Relaxed structures: In0.9375Al0.0625As0.9375Sb0.0625/In0.6875Al0.3125As0.75Sb0.25 on GaSb(001)

Each layer is strained to the substrate's lattice, and an alloy is one quasirandom cell.

A superlattice of the two layers (Al7As41In41Sb7), relaxed in r2SCAN:
96
Lattice="8.6394 0 0 0 8.6394 0 0 0 36.2262" pbc="T T T"
In 0.036 4.324 0.801
In 4.28 4.347 0.782
In 4.288 8.603 0.768
In 0.03 8.624 0.866
As 2.167 4.334 2.331
As 6.469 4.329 2.252
As 6.442 8.62 2.301
As 2.198 8.617 2.367
In 2.205 2.174 3.824
In 6.434 2.177 3.776
In 6.452 6.452 3.816
In 2.186 6.458 3.873
As 8.628 2.159 5.231
As 8.625 6.477 5.307
As 4.332 2.258 5.388
As 4.334 6.371 5.407
In 8.635 0.032 6.761
Al 4.325 4.31 6.797
In 8.636 4.285 6.765
In 4.326 8.638 6.799
As 2.252 4.293 8.183
As 6.389 4.292 8.185
As 2.145 0.022 8.274
As 6.496 0.022 8.279
In 2.105 6.453 9.704
In 6.54 6.452 9.694
In 2.188 2.181 9.793
In 6.456 2.182 9.785
As 4.329 2.152 11.346
As 8.635 2.18 11.267
As 8.635 6.456 11.269
Sb 4.33 6.489 11.352
In 8.628 0.004 12.768
In 8.627 4.312 12.811
In 4.34 4.227 12.94
In 4.341 0.094 12.975
As 2.126 4.295 14.346
As 2.099 0.025 14.357
As 6.553 0.023 14.42
As 6.523 4.297 14.41
In 2.13 6.473 15.819
In 2.099 2.168 15.883
In 6.524 6.472 15.911
In 6.552 2.168 15.965
As 4.29 2.152 17.339
As 4.287 6.492 17.314
As 0.053 6.4 17.448
As 0.047 2.24 17.528
Al 0.116 4.346 18.841
In 4.24 4.332 18.819
In 4.221 8.633 18.845
In 0.095 8.615 18.941
As 2.079 4.339 20.327
Sb 6.574 4.358 20.342
As 2.194 8.629 20.514
Sb 6.44 8.61 20.501
In 2.153 2.231 21.927
In 2.17 6.414 21.973
In 6.467 2.22 22.081
In 6.451 6.425 22.188
As 0.028 2.192 23.496
As 4.276 2.308 23.526
As 4.25 6.354 23.642
As 0.053 6.459 23.561
In 4.245 0.061 24.943
In 0.081 0.031 24.982
Al 4.297 4.277 25.024
In 8.637 4.3 25.069
As 2.272 4.204 26.429
As 2.173 0.135 26.541
As 6.348 4.293 26.492
Sb 6.471 0.013 26.618
In 2.241 6.456 27.817
Al 2.179 2.212 27.889
Al 6.356 6.327 27.928
Al 6.462 2.302 27.998
As 4.279 2.194 29.24
As 0.048 2.308 29.261
As 4.365 6.452 29.348
Sb 8.579 6.355 29.377
In 4.265 0.037 30.775
In 0.067 0.131 30.79
In 4.229 4.287 30.849
Al 0.123 4.186 30.878
As 2.166 0.018 32.363
Sb 6.481 0.046 32.435
As 2.074 4.282 32.369
Sb 6.574 4.258 32.371
In 2.151 2.143 33.934
In 2.119 6.479 33.875
In 6.51 6.454 34.056
In 6.474 2.173 34.177
As 4.269 6.466 35.44
As 4.248 2.164 35.543
As 0.047 6.492 35.528
As 0.059 2.136 35.565
